Relaxed point defects in In3GaN4 (P63mc)

Each is one defect in a periodic cell, named by the atoms that it adds and removes. Nearby atoms may have rearranged, and its site needn't be the most stable one. Unless it was free, the lattice is the bulk crystal's, which may come from another functional.

One N vacancy (Ga12In36N47, charge +1), loosely relaxed in r2SCAN+rVV10:
95
Lattice="0 0 -11.1513 0 -11.9294 0 -10.3312 -5.9647 0" pbc="T T T"
N -8.534 -16.799 -10.537
N -6.939 -14.034 -10.534
N -8.73 -10.921 -10.537
N -5.056 -10.87 -10.525
N -1.798 -10.836 -10.537
N -3.391 -8.067 -10.534
N -1.6 -4.957 -10.536
N -5.276 -4.906 -10.526
N -0.001 -2.118 -10.526
N -3.451 -13.917 -10.32
N -6.882 -7.949 -10.321
In -6.871 -13.961 -8.371
Ga -3.445 -13.917 -8.377
In -8.637 -10.899 -8.373
In -5.139 -10.918 -8.362
In -1.766 -10.928 -8.373
Ga -6.887 -7.95 -8.378
In -3.46 -7.996 -8.371
In -8.565 -4.962 -8.373
In -5.192 -4.954 -8.362
In -1.693 -4.934 -8.373
In 0 -2.021 -8.362
Ga -0.001 -7.951 -8.112
N -8.708 -12.981 -7.76
N 0 -9.825 -7.757
N -1.622 -7.016 -7.758
N -5.061 -12.986 -7.745
N -6.888 -9.818 -7.746
N -8.503 -7.019 -7.745
N -5.27 -7.021 -7.744
N -3.442 -3.854 -7.744
N -1.828 -1.056 -7.745
N -10.33 -9.945 -7.524
N -3.44 -9.942 -7.524
N -6.889 -3.977 -7.523
In -8.617 -12.928 -5.555
In -5.132 -12.937 -5.575
In -6.883 -9.901 -5.576
Ga -3.444 -9.942 -5.584
In 0 -9.929 -5.552
In -8.581 -6.979 -5.575
In -5.2 -6.973 -5.575
In -1.714 -6.962 -5.553
Ga -6.886 -3.977 -5.584
Ga 0.001 -3.975 -5.584
In -3.448 -3.937 -5.575
In -1.752 -1.015 -5.575
N -6.885 -14.039 -4.955
N -8.712 -10.87 -4.956
N -5.058 -10.871 -4.957
N -1.829 -10.875 -4.953
N -3.448 -8.074 -4.955
N -8.503 -4.91 -4.953
N -5.274 -4.907 -4.957
N -1.618 -4.904 -4.956
N -0.001 -2.111 -4.954
N -0.001 -7.949 -4.775
N -3.444 -13.915 -4.734
N -6.889 -7.95 -4.735
In -6.886 -13.953 -2.784
Ga -3.444 -13.915 -2.794
In -8.638 -10.915 -2.784
In -5.138 -10.917 -2.79
In -1.752 -10.919 -2.781
In -3.446 -7.988 -2.784
Ga -6.889 -7.949 -2.794
Ga -0.001 -7.948 -2.833
In -8.58 -4.953 -2.782
In -5.193 -4.952 -2.791
In -1.693 -4.949 -2.784
In -0.001 -2.02 -2.788
N -8.724 -12.99 -2.177
N -5.063 -12.985 -2.167
N -1.828 -12.983 -2.164
N -6.888 -9.817 -2.167
N 0 -9.802 -2.176
N -8.505 -7.017 -2.164
N -5.269 -7.02 -2.167
N -1.607 -7.025 -2.177
N -3.443 -3.853 -2.166
N -3.446 -9.943 -1.949
N -6.885 -3.979 -1.949
N 0.001 -3.975 -1.949
In -8.73 -12.994 -0.005
In -5.157 -12.939 -0.008
In -1.744 -12.928 -0.004
Ga -10.33 -9.944 -0.016
In -6.896 -9.917 -0.008
Ga -3.443 -9.94 -0.016
In -0.001 -9.8 -0.006
In -8.59 -6.962 -0.005
In -5.175 -6.975 -0.008
In -1.602 -7.028 -0.006
Ga -6.889 -3.977 -0.016
In -3.435 -3.955 -0.007

One Ga vacancy (Ga11In36N48, charge -3), loosely relaxed in r2SCAN+rVV10:
95
Lattice="0 0 -11.1513 0 -11.9294 0 -10.3312 -5.9647 0" pbc="T T T"
In -8.663 -12.957 -11.096
In -0.001 -9.875 -11.105
In -1.672 -6.991 -11.098
N -6.867 -14.051 -10.54
N -8.714 -10.853 -10.539
N -5.068 -10.877 -10.529
N -1.845 -10.885 -10.541
N -3.467 -8.086 -10.54
N -8.488 -4.92 -10.541
N -5.265 -4.913 -10.529
N -1.619 -4.887 -10.539
N -0.002 -2.104 -10.53
N -0.003 -7.952 -10.433
N -3.445 -13.916 -10.328
N -6.891 -7.951 -10.328
In -8.578 -16.88 -8.364
In -6.886 -13.956 -8.361
Ga -3.444 -13.916 -8.381
In -8.643 -10.92 -8.361
In -5.167 -10.934 -8.353
In -1.755 -10.915 -8.364
Ga -6.89 -7.952 -8.38
In -3.447 -7.991 -8.362
In -5.166 -4.97 -8.352
In -1.69 -4.956 -8.361
In -0.001 -1.994 -8.354
N -5.025 -12.991 -7.752
N -6.879 -9.787 -7.753
N -8.486 -7.046 -7.753
N -5.308 -7.027 -7.752
N -3.454 -3.822 -7.754
N -1.848 -1.08 -7.754
N -8.459 -12.842 -7.663
N -0.001 -10.11 -7.664
N -1.875 -6.876 -7.662
N -3.472 -9.959 -7.525
N -6.86 -3.994 -7.525
N -0.001 -3.949 -7.523
In -5.159 -12.958 -5.6
In -8.647 -12.945 -5.608
In -1.758 -12.915 -5.601
In -6.915 -9.914 -5.601
Ga -3.457 -9.949 -5.588
In -0.001 -9.892 -5.608
In -5.176 -6.995 -5.601
In -1.687 -6.979 -5.607
In -8.576 -6.95 -5.601
Ga -6.875 -3.984 -5.587
Ga -0.001 -3.964 -5.586
In -3.418 -3.949 -5.601
N -5.086 -10.887 -4.964
N -5.247 -4.923 -4.963
N -0.002 -2.083 -4.964
N -6.879 -14.064 -4.929
N -8.732 -10.854 -4.927
N -1.853 -10.87 -4.931
N -3.456 -8.1 -4.929
N -8.481 -4.905 -4.931
N -1.602 -4.888 -4.927
N -3.445 -13.916 -4.747
N -6.89 -7.951 -4.746
N -0.002 -7.95 -4.703
In -8.584 -16.879 -2.786
In -6.895 -13.953 -2.784
Ga -3.445 -13.916 -2.81
In -8.64 -10.925 -2.782
In -5.142 -10.921 -2.806
In -1.748 -10.915 -2.786
Ga -6.889 -7.951 -2.81
In -3.439 -7.988 -2.784
Ga -0.001 -7.95 -2.76
In -5.19 -4.957 -2.806
In -1.692 -4.959 -2.782
In -0.001 -2.02 -2.806
N -8.697 -12.977 -2.157
N -5.056 -12.984 -2.168
N -6.884 -9.814 -2.167
N -0.001 -9.84 -2.163
N -8.504 -7.027 -2.168
N -5.278 -7.02 -2.168
N -1.637 -7.011 -2.158
N -3.449 -3.849 -2.167
N -1.83 -1.062 -2.168
N -3.456 -9.951 -1.948
N -6.876 -3.986 -1.948
N 0 -3.966 -1.947
In -5.141 -12.94 -0.003
In -1.75 -12.938 -0.002
In -6.891 -9.909 -0.001
Ga -3.447 -9.944 -0.008
In -8.585 -6.972 -0.003
In -5.194 -6.976 -0.002
Ga -6.884 -3.98 -0.008
Ga -0.001 -3.976 -0.007
In -3.443 -3.944 -0.001

One Ga vacancy (Ga11In36N48, charge -2, atomic moments summing to 0.7 μB), loosely relaxed in r2SCAN+rVV10:
95
Lattice="0 0 -11.1513 0 -11.9294 0 -10.3312 -5.9647 0" pbc="T T T"
In -10.325 -15.818 -11.084
In -8.67 -12.958 -11.138
In -1.652 -6.992 -11.098
N -6.874 -14.048 -10.556
N -8.712 -10.856 -10.554
N -5.064 -10.875 -10.533
N -1.838 -10.88 -10.538
N -3.455 -8.082 -10.539
N -8.487 -4.922 -10.54
N -5.267 -4.912 -10.528
N -1.621 -4.885 -10.541
N -0.002 -2.104 -10.527
N -10.314 -13.896 -10.352
N -3.449 -13.912 -10.325
N -6.888 -7.955 -10.326
In -6.867 -14.003 -8.4
Ga -3.454 -13.914 -8.382
In -8.656 -10.868 -8.397
In -5.149 -10.93 -8.365
In -1.743 -10.917 -8.362
Ga -6.889 -7.963 -8.382
In -3.435 -8 -8.369
In -8.587 -4.972 -8.365
In -5.173 -4.984 -8.357
In -1.707 -4.931 -8.373
In -0.012 -1.986 -8.353
N -5.061 -12.992 -7.753
N -6.88 -9.811 -7.753
N -10.324 -16.045 -7.675
N -8.484 -7.059 -7.747
N -5.295 -7.044 -7.75
N -3.469 -3.822 -7.749
N -1.861 -1.077 -7.746
N -8.4 -12.8 -7.636
N -1.89 -6.846 -7.639
N -3.462 -9.959 -7.523
N -6.87 -4.006 -7.526
N -0.01 -3.95 -7.528
In -8.665 -12.958 -5.554
In -5.151 -12.956 -5.595
In -1.757 -12.92 -5.593
Ga -3.453 -9.951 -5.585
In -6.906 -9.911 -5.594
In -0.005 -9.916 -5.61
In -8.578 -6.954 -5.594
In -5.178 -6.992 -5.595
In -1.705 -6.976 -5.581
Ga -6.88 -3.99 -5.587
In -3.423 -3.952 -5.595
Ga -0.004 -3.967 -5.588
N -5.083 -10.887 -4.966
N -5.253 -4.921 -4.963
N -0.001 -2.092 -4.964
N -6.887 -14.057 -4.947
N -8.728 -10.865 -4.945
N -1.853 -10.875 -4.926
N -3.459 -8.1 -4.924
N -8.483 -4.907 -4.928
N -1.604 -4.889 -4.924
N -6.889 -7.952 -4.747
N -0.019 -7.963 -4.712
N -3.447 -1.99 -4.747
In -8.589 -16.879 -2.78
In -6.888 -13.957 -2.789
In -8.64 -10.918 -2.79
In -5.137 -10.92 -2.808
In -1.745 -10.914 -2.778
In -3.441 -7.989 -2.774
Ga -0.008 -7.957 -2.765
Ga -6.888 -7.95 -2.811
In -5.19 -4.96 -2.805
In -1.694 -4.958 -2.776
Ga -3.443 -1.987 -2.81
In -0.002 -2.019 -2.805
N -8.7 -12.978 -2.186
N -5.056 -12.985 -2.175
N -6.884 -9.816 -2.177
N -8.503 -7.028 -2.17
N -5.278 -7.022 -2.165
N -1.631 -7.015 -2.154
N -3.45 -3.849 -2.168
N -1.83 -1.062 -2.167
N -0.001 -9.832 -2.147
N -10.329 -9.932 -1.951
N -6.876 -3.985 -1.953
N -3.454 -9.952 -1.946
In -5.138 -12.936 -0.013
In -1.749 -12.934 -0.002
In -6.882 -9.906 -0.015
Ga -3.44 -9.944 -0.008
In -8.583 -6.974 -0.005
In -5.189 -6.977 0
Ga -6.886 -3.987 -0.015
Ga -0.003 -3.97 -0.014
In -3.447 -3.94 -0.004

One In vacancy (Ga12In35N48, charge -3), loosely relaxed in r2SCAN+rVV10:
95
Lattice="0 0 -11.1513 0 -11.9294 0 -10.3312 -5.9647 0" pbc="T T T"
In -8.773 -12.921 -11.14
In -6.878 -9.889 -11.145
Ga -3.473 -9.941 -11.14
In -0.088 -9.795 -11.142
In -5.139 -6.987 -11.128
In -3.408 -3.987 -11.128
Ga -0.014 -3.955 -11.137
In -1.76 -1.029 -11.146
N -8.537 -16.807 -10.559
N -6.927 -14.028 -10.56
N -5.098 -10.925 -10.539
N -1.852 -10.902 -10.534
N -8.702 -10.839 -10.533
N -3.557 -8.176 -10.51
N -10.306 -8.019 -10.539
N -5.288 -4.899 -10.531
N -1.587 -4.763 -10.508
N -3.474 -13.912 -10.322
N -6.91 -7.927 -10.322
N -10.307 -13.93 -10.225
In -8.592 -16.874 -8.405
In -6.9 -13.947 -8.404
In -8.629 -10.913 -8.376
In -5.119 -10.91 -8.383
In -1.752 -10.929 -8.378
In -10.329 -8.007 -8.382
In -3.368 -7.977 -8.448
Ga -6.867 -7.936 -8.387
Ga 0 -7.949 -8.362
In -5.186 -4.958 -8.366
In -1.665 -5.022 -8.446
Ga -3.446 -2.011 -8.387
N -8.688 -12.968 -7.719
N -5.061 -12.992 -7.748
N -6.873 -9.807 -7.746
N -0.003 -9.849 -7.722
N -8.499 -7.016 -7.748
N -5.248 -7.024 -7.741
N -3.43 -3.871 -7.739
N -1.829 -1.073 -7.745
N -1.599 -7.03 -7.639
N -6.894 -15.904 -7.536
N -10.324 -9.952 -7.52
N -3.433 -9.943 -7.521
In -10.322 -15.889 -5.579
In -5.133 -12.955 -5.59
In -8.616 -12.938 -5.577
In -6.882 -9.908 -5.585
Ga -3.44 -9.935 -5.587
In -8.567 -6.97 -5.59
In -5.159 -6.994 -5.583
Ga -6.876 -3.984 -5.593
In -3.409 -3.963 -5.581
Ga -0.003 -3.985 -5.586
In -1.745 -1.015 -5.585
In -1.692 -6.976 -5.465
N -5.062 -10.889 -4.963
N -10.318 -8.068 -4.963
N -5.26 -4.915 -4.958
N -6.871 -14.054 -4.945
N -8.704 -10.868 -4.944
N -1.827 -10.885 -4.946
N -3.458 -8.107 -4.909
N -8.485 -4.915 -4.944
N -1.596 -4.881 -4.906
N -10.275 -13.948 -4.76
N -6.879 -7.952 -4.746
N -3.438 -1.993 -4.745
In -8.589 -16.876 -2.775
In -6.898 -13.951 -2.775
In -8.639 -10.918 -2.776
In -5.139 -10.922 -2.797
In -1.752 -10.918 -2.778
In -10.33 -7.987 -2.796
Ga -6.874 -7.945 -2.802
Ga -0.018 -7.94 -2.805
In -5.181 -4.962 -2.785
Ga -3.443 -2.001 -2.801
In -3.404 -7.978 -2.677
In -1.681 -4.995 -2.674
N -1.6 -7.032 -2.376
N -8.711 -12.982 -2.167
N -5.06 -12.994 -2.183
N -6.881 -9.811 -2.17
N -0.002 -9.822 -2.169
N -8.498 -7.019 -2.183
N -5.28 -7.019 -2.159
N -3.45 -3.848 -2.159
N -1.829 -1.065 -2.17
N -6.882 -3.983 -1.954
N -3.456 -9.982 -1.94
N -10.304 -9.914 -1.938
Ga -6.905 -15.897 -0.008
In -5.17 -12.965 -0.012
In -8.578 -6.932 -0.012

One In vacancy (Ga12In35N48, charge -2, atomic moments summing to 0.7 μB), loosely relaxed in r2SCAN+rVV10:
95
Lattice="0 0 -11.1513 0 -11.9294 0 -10.3312 -5.9647 0" pbc="T T T"
Ga -3.469 -9.955 -11.144
In -5.112 -6.98 -11.129
In -3.394 -4 -11.128
Ga -0.015 -3.948 -11.139
N -8.546 -16.792 -10.552
N -6.962 -14.022 -10.555
N -5.095 -10.92 -10.539
N -1.856 -10.913 -10.533
N -8.699 -10.826 -10.53
N -3.528 -8.185 -10.478
N -10.302 -8.016 -10.539
N -5.289 -4.896 -10.528
N -1.572 -4.794 -10.5
N -3.485 -13.925 -10.322
N -6.886 -7.912 -10.323
N -10.248 -13.976 -10.215
In -8.588 -16.88 -8.389
In -6.896 -13.948 -8.391
In -8.633 -10.903 -8.371
In -5.123 -10.908 -8.383
In -1.761 -10.931 -8.373
In -3.398 -7.981 -8.406
Ga -6.867 -7.936 -8.385
In -5.184 -4.957 -8.362
In -1.677 -4.992 -8.43
Ga -3.45 -2.008 -8.385
In 0 -2.039 -8.381
Ga -0.036 -7.934 -8.301
N -5.065 -12.988 -7.751
N -8.5 -7.017 -7.751
N -8.707 -12.975 -7.743
N -6.876 -9.807 -7.747
N -0.006 -9.835 -7.74
N -5.256 -7.019 -7.73
N -3.438 -3.864 -7.731
N -1.831 -1.072 -7.747
N -1.621 -7.016 -7.645
N -6.893 -15.903 -7.535
N -10.325 -9.947 -7.517
N -3.437 -9.949 -7.516
In -10.324 -15.893 -5.583
In -5.13 -12.951 -5.589
In -8.617 -12.936 -5.584
In -6.877 -9.904 -5.583
Ga -3.442 -9.94 -5.582
In -8.567 -6.976 -5.589
In -5.166 -6.989 -5.57
Ga -6.875 -3.983 -5.592
In -3.413 -3.959 -5.572
Ga -0.003 -3.981 -5.584
In -1.746 -1.021 -5.585
In -1.696 -6.97 -5.458
N -6.874 -14.049 -4.956
N -8.702 -10.869 -4.956
N -5.062 -10.889 -4.959
N -1.824 -10.888 -4.953
N -10.318 -8.067 -4.961
N -8.487 -4.916 -4.957
N -5.262 -4.912 -4.951
N -3.459 -8.107 -4.917
N -1.596 -4.88 -4.908
N -10.276 -13.949 -4.776
N -6.881 -7.951 -4.74
N -3.441 -1.991 -4.741
In -8.58 -16.88 -2.791
In -6.893 -13.954 -2.789
In -8.639 -10.906 -2.791
In -5.138 -10.922 -2.795
In -1.759 -10.925 -2.79
In -10.328 -7.986 -2.796
Ga -6.872 -7.943 -2.797
Ga -0.019 -7.941 -2.821
In -5.179 -4.96 -2.781
Ga -3.444 -2.003 -2.799
In -3.4 -7.981 -2.691
In -1.679 -4.997 -2.679
N -1.593 -7.038 -2.364
N -8.713 -12.98 -2.184
N -5.063 -12.995 -2.179
N -6.881 -9.811 -2.171
N -0.001 -9.824 -2.185
N -8.496 -7.015 -2.179
N -5.271 -7.02 -2.153
N -3.446 -3.851 -2.155
N -1.829 -1.066 -2.17
N -6.884 -3.98 -1.954
N -3.453 -9.979 -1.937
N -10.304 -9.915 -1.937
Ga -6.905 -15.895 -0.013
In -5.176 -12.965 -0.014
In -8.735 -12.868 -0.033
In -6.87 -9.875 0
In -0.097 -9.872 -0.032
In -8.571 -6.933 -0.013
In -1.768 -1.045 0.001

One interstitial N atom (Ga12In36N49, charge +1, atomic moments summing to 1.5 μB), loosely relaxed in r2SCAN+rVV10:
97
Lattice="0 0 -11.1513 0 -11.9294 0 -10.3312 -5.9647 0" pbc="T T T"
In -10.294 -15.866 -11.082
In -6.876 -9.91 -11.139
Ga -3.461 -9.932 -11.091
In -5.185 -6.983 -11.139
In -1.735 -1.044 -11.082
N -6.871 -14.047 -10.519
N -8.7 -10.889 -10.53
N -5.061 -10.887 -10.496
N -1.819 -10.878 -10.501
N -10.298 -8.099 -10.542
N -3.433 -8.067 -10.498
N -8.467 -4.926 -10.542
N -5.251 -4.913 -10.53
N -1.602 -4.919 -10.519
N -10.315 -13.897 -10.313
N -6.876 -7.958 -10.298
N -3.451 -2.01 -10.313
In -6.865 -13.96 -8.358
Ga -10.307 -13.897 -8.386
In -8.617 -10.94 -8.374
In -10.268 -8.029 -8.397
Ga -6.869 -7.961 -8.365
In -8.512 -4.987 -8.398
In -5.164 -4.959 -8.374
In -1.676 -4.969 -8.358
Ga -3.448 -2.016 -8.386
In -5.135 -10.934 -8.347
In -1.724 -10.933 -8.299
In -3.428 -7.981 -8.349
N -10.268 -15.781 -7.814
N -1.797 -1.11 -7.813
N -8.69 -12.997 -7.724
N -5.034 -12.996 -7.727
N -6.88 -9.824 -7.733
N -8.485 -7.031 -7.722
N -5.261 -7.023 -7.733
N -1.594 -7.037 -7.727
N -3.421 -3.866 -7.724
N -10.308 -9.967 -7.515
N -3.437 -9.946 -7.484
N -6.855 -3.986 -7.514
In -9.991 -15.763 -5.703
In -1.673 -1.361 -5.702
In -8.592 -12.931 -5.561
In -5.106 -12.932 -5.571
Ga -10.295 -10.022 -5.576
In -6.951 -9.894 -5.575
Ga -3.703 -9.791 -5.597
In -8.571 -6.982 -5.56
In -1.684 -7.008 -5.572
In -5.236 -6.926 -5.577
Ga -6.8 -3.968 -5.576
In -3.429 -3.986 -5.56
N -1.26 -11.201 -5.285
N -6.851 -14.041 -4.95
N -1.598 -4.941 -4.952
N -8.705 -10.912 -4.921
N -5.149 -10.87 -4.937
N -10.247 -8.178 -4.922
N -3.493 -7.999 -4.936
N -8.375 -4.931 -4.923
N -5.233 -4.899 -4.92
N -10.31 -13.935 -4.731
N -6.879 -7.956 -4.723
N -3.418 -1.996 -4.731
N -2.212 -10.654 -4.6
In -6.864 -13.957 -2.788
Ga -10.318 -13.933 -2.785
In -8.625 -10.93 -2.762
In -5.144 -10.918 -2.77
In -10.315 -8.003 -2.763
Ga -6.878 -7.956 -2.788
In -3.448 -7.983 -2.77
In -8.56 -4.96 -2.764
In -5.178 -4.959 -2.762
In -1.678 -4.971 -2.789
Ga -3.422 -1.99 -2.784
In -1.752 -10.918 -2.454
N -8.699 -13.004 -2.169
N -5.037 -12.986 -2.167
N -8.494 -7.026 -2.168
N -1.605 -7.041 -2.168
N -3.42 -3.859 -2.17
N -10.301 -15.787 -2.121
N -6.887 -9.818 -2.148
N -5.271 -7.022 -2.148
N -1.809 -1.082 -2.12
N -10.324 -9.963 -1.941
N -3.496 -9.913 -1.874
N -6.868 -3.975 -1.941
In -8.614 -12.952 -0.009
In -5.127 -12.944 -0.001
Ga -10.318 -9.967 -0.01
In -8.556 -6.989 -0.013
In -1.684 -6.982 -0.001
Ga -6.859 -3.976 -0.01
In -3.422 -3.956 -0.009

One interstitial N atom (Ga12In36N49, charge +3), loosely relaxed in r2SCAN+rVV10:
97
Lattice="0 0 -11.1513 0 -11.9294 0 -10.3312 -5.9647 0" pbc="T T T"
In -10.245 -15.838 -11.054
In -6.884 -9.904 -11.144
Ga -3.492 -9.915 -11.094
In -5.19 -6.977 -11.147
In -1.731 -1.102 -11.061
N -1.808 -10.885 -10.573
N -6.87 -14.045 -10.52
N -8.697 -10.886 -10.523
N -5.066 -10.89 -10.52
N -10.285 -8.107 -10.534
N -3.431 -8.063 -10.521
N -8.453 -4.93 -10.534
N -5.25 -4.916 -10.526
N -1.602 -4.919 -10.519
N -10.314 -13.882 -10.301
N -6.867 -7.959 -10.295
N -3.46 -2.015 -10.304
In -6.88 -13.963 -8.365
Ga -10.321 -13.867 -8.384
In -5.16 -10.951 -8.385
In -8.622 -10.937 -8.373
In -1.737 -10.924 -8.374
In -10.244 -8.029 -8.402
Ga -6.855 -7.968 -8.366
In -3.423 -7.95 -8.385
In -8.501 -5.008 -8.403
In -5.168 -4.955 -8.376
In -1.681 -4.954 -8.364
Ga -3.479 -2.016 -8.388
N -10.293 -15.791 -7.812
N -1.799 -1.081 -7.809
N -8.699 -12.999 -7.707
N -5.05 -12.995 -7.731
N -6.876 -9.831 -7.722
N -8.473 -7.038 -7.721
N -5.252 -7.022 -7.723
N -1.602 -7.023 -7.729
N -3.424 -3.855 -7.709
N -10.314 -9.957 -7.503
N -3.447 -9.939 -7.541
N -6.866 -3.987 -7.503
In -9.829 -15.641 -5.771
In -1.697 -1.578 -5.771
Ga -3.887 -9.683 -5.741
In -5.112 -12.946 -5.585
Ga -10.288 -10.039 -5.571
In -6.964 -9.889 -5.572
In -8.56 -6.988 -5.57
In -1.672 -6.995 -5.584
In -5.246 -6.919 -5.574
Ga -6.788 -3.966 -5.571
In -3.458 -4.021 -5.55
In -8.574 -12.892 -5.548
N -1.339 -11.179 -5.275
N -6.857 -14.042 -4.943
N -8.7 -10.894 -4.895
N -5.105 -10.871 -4.946
N -10.246 -8.16 -4.913
N -3.464 -8.037 -4.946
N -8.394 -4.94 -4.914
N -5.252 -4.913 -4.897
N -1.602 -4.934 -4.944
N -10.307 -13.918 -4.727
N -6.875 -7.958 -4.718
N -3.434 -2.007 -4.727
N -2.152 -10.713 -4.625
In -6.868 -13.957 -2.777
Ga -10.317 -13.921 -2.775
In -5.146 -10.922 -2.766
In -10.304 -8.007 -2.75
Ga -6.874 -7.956 -2.781
In -3.443 -7.98 -2.766
In -8.554 -4.965 -2.75
In -1.678 -4.966 -2.777
Ga -3.431 -1.996 -2.776
In -8.623 -10.931 -2.734
In -5.177 -4.958 -2.734
N -8.7 -13.005 -2.161
N -5.036 -12.984 -2.176
In -1.719 -10.935 -2.178
N -6.878 -9.82 -2.154
N -8.491 -7.027 -2.162
N -5.263 -7.028 -2.155
N -1.606 -7.04 -2.177
N -3.42 -3.856 -2.162
N -10.287 -15.776 -2.115
N -1.807 -1.096 -2.12
N -10.324 -9.961 -1.934
N -3.494 -9.914 -1.895
N -6.87 -3.974 -1.936
In -5.129 -12.951 -0.011
In -8.607 -12.943 -0.002
Ga -10.314 -9.977 -0.005
In -8.546 -6.994 -0.009
In -1.679 -6.975 -0.01
Ga -6.848 -3.972 -0.007
In -3.425 -3.966 -0.002

One interstitial N atom (Ga12In36N49, charge -1), loosely relaxed in r2SCAN+rVV10:
97
Lattice="0 0 -11.1513 0 -11.9294 0 -10.3312 -5.9647 0" pbc="T T T"
Ga -10.31 -9.95 -11.067
In -6.861 -9.905 -11.139
In -8.555 -6.984 -11.139
In -3.388 -3.957 -11.055
In -1.664 -6.948 -11.044
N -3.436 -8.095 -10.551
N -5.267 -4.921 -10.555
N -6.868 -14.047 -10.516
N -8.67 -10.886 -10.5
N -5.037 -10.886 -10.536
N -1.805 -10.881 -10.511
N -10.305 -8.064 -10.496
N -8.487 -4.912 -10.536
N -1.576 -4.9 -10.35
N -10.279 -13.941 -10.322
N -3.426 -13.887 -10.324
N -6.859 -7.952 -10.294
Ga -10.294 -13.96 -8.391
Ga -3.453 -13.887 -8.394
In -5.122 -10.929 -8.379
Ga -6.863 -7.955 -8.357
In -3.459 -8.028 -8.397
In -8.573 -4.966 -8.377
In -5.232 -4.976 -8.405
In -6.883 -13.954 -8.35
In -8.606 -10.931 -8.347
In -1.733 -10.935 -8.344
In -10.309 -7.984 -8.341
In -1.694 -4.966 -8.041
N -1.599 -7.144 -7.83
N -3.542 -3.801 -7.839
N -10.308 -15.814 -7.729
N -8.712 -12.996 -7.72
N -5.065 -12.973 -7.733
N -6.849 -9.817 -7.738
N -8.468 -7.016 -7.737
N -5.246 -7.023 -7.719
N -1.823 -1.076 -7.725
N -3.436 -9.969 -7.51
N -10.227 -9.906 -7.463
N -6.896 -3.982 -7.515
In -1.771 -7.237 -5.672
N -2.116 -5.176 -5.67
In -3.718 -3.872 -5.688
In -10.326 -15.901 -5.563
Ga -6.947 -15.891 -5.575
In -8.668 -12.904 -5.554
In -5.152 -12.945 -5.567
Ga -3.441 -10.025 -5.568
In -6.768 -9.878 -5.579
In -8.504 -6.924 -5.576
In -1.717 -1.08 -5.559
Ga -10.062 -9.831 -5.542
In -5.129 -6.958 -5.545
N -6.911 -14.031 -4.961
N -1.811 -10.926 -4.963
N -8.519 -16.816 -4.926
N -8.525 -10.857 -4.92
N -5.029 -10.926 -4.924
N -3.499 -8.205 -4.888
N -10.227 -7.987 -4.92
N -5.393 -4.917 -4.901
N -0.017 -7.962 -4.723
N -6.842 -7.936 -4.731
N -1.147 -4.803 -4.706
N -3.444 -2.011 -4.723
In -6.883 -13.957 -2.801
In -8.606 -10.91 -2.762
In -5.116 -10.931 -2.77
In -1.731 -10.943 -2.801
In -10.299 -8.006 -2.763
Ga -6.859 -7.952 -2.797
Ga -0.007 -7.943 -2.777
In -8.568 -4.962 -2.772
Ga -3.424 -2.024 -2.779
In -3.41 -8.001 -2.739
In -5.171 -4.948 -2.75
In -1.644 -4.949 -2.675
N -10.325 -15.79 -2.173
N -8.704 -12.987 -2.171
N -5.047 -13.006 -2.173
N -5.247 -7.024 -2.167
N -1.808 -1.076 -2.165
N -6.849 -9.81 -2.146
N -8.469 -7.024 -2.147
N -1.6 -7.028 -2.082
N -3.425 -3.868 -2.098
N -6.882 -15.9 -1.944
N -3.413 -9.974 -1.939
N -10.268 -9.933 -1.851
In -10.32 -15.88 -0.014
In -5.126 -12.954 -0.016
In -8.611 -12.943 -0.006
Ga -3.415 -9.963 -0.01
In -5.177 -6.985 -0.014
Ga -6.876 -3.974 -0.014
In -1.721 -1.014 -0.002
